Relaxed point defects in CaCo3As8O16 (P-4b2)

Each is one defect in a periodic cell, named by the atoms that it adds and removes. Nearby atoms may have rearranged, and its site needn't be the most stable one. Unless it was free, the lattice is the bulk crystal's, which may come from another functional.

One interstitial O atom (As16Ca2Co6O33), relaxed in r2SCAN+U with the lattice free:
57
Lattice="8.4071 0.0157 0.0056 8.4217 8.5982 0.0075 16.8219 0.0343 11.7222" pbc="T T T"
O 10.792 7.155 0.065
O 12.159 4.984 1.143
As 5.671 2.795 1.437
As 10.93 6.008 1.412
As 9.935 1.482 1.459
As 15.388 7.099 1.46
O 11.604 1.133 1.568
O 7.317 3.227 1.579
O 9.38 5.385 1.588
O 13.794 7.663 1.606
O 11.11 6.963 2.904
Co 12.66 0.086 3.003
O 14.113 1.683 3.029
O 9.897 2.638 2.979
Co 16.795 4.274 3.019
O 15.311 5.95 2.994
O 11.614 1.1 4.436
O 17.834 5.388 4.424
O 21.946 7.468 4.434
As 9.926 1.489 4.48
As 14.133 2.842 4.488
O 15.842 3.181 4.451
As 19.52 5.743 4.456
As 15.238 7.103 4.474
O 18.379 2.772 5.839
Co 16.803 4.295 5.831
O 15.242 5.842 5.837
O 19.509 6.969 5.831
O 14.129 1.585 5.851
Co 21.02 8.597 5.866
As 18.197 6.99 7.144
O 11.483 0.986 7.239
As 15.384 1.609 7.208
As 19.611 2.717 7.222
O 15.691 3.315 7.248
O 17.897 5.289 7.241
As 22.431 5.91 7.242
O 22.14 7.628 7.256
O 14.228 1.52 8.707
O 18.451 2.797 8.71
Co 16.804 4.305 8.676
O 23.599 5.835 8.71
O 27.714 7.128 8.676
Co 20.998 8.581 8.67
O 19.924 1.051 10.096
O 24.147 3.262 10.082
O 26.296 5.428 10.121
O 21.944 7.403 10.089
As 23.802 1.59 10.213
As 19.594 2.722 10.249
As 26.55 7.105 10.163
As 22.434 5.778 10.266
O 22.659 1.672 11.653
O 26.799 2.619 11.681
Ca 25.221 4.298 11.688
O 23.62 5.993 11.686
Ca 29.472 8.615 11.698
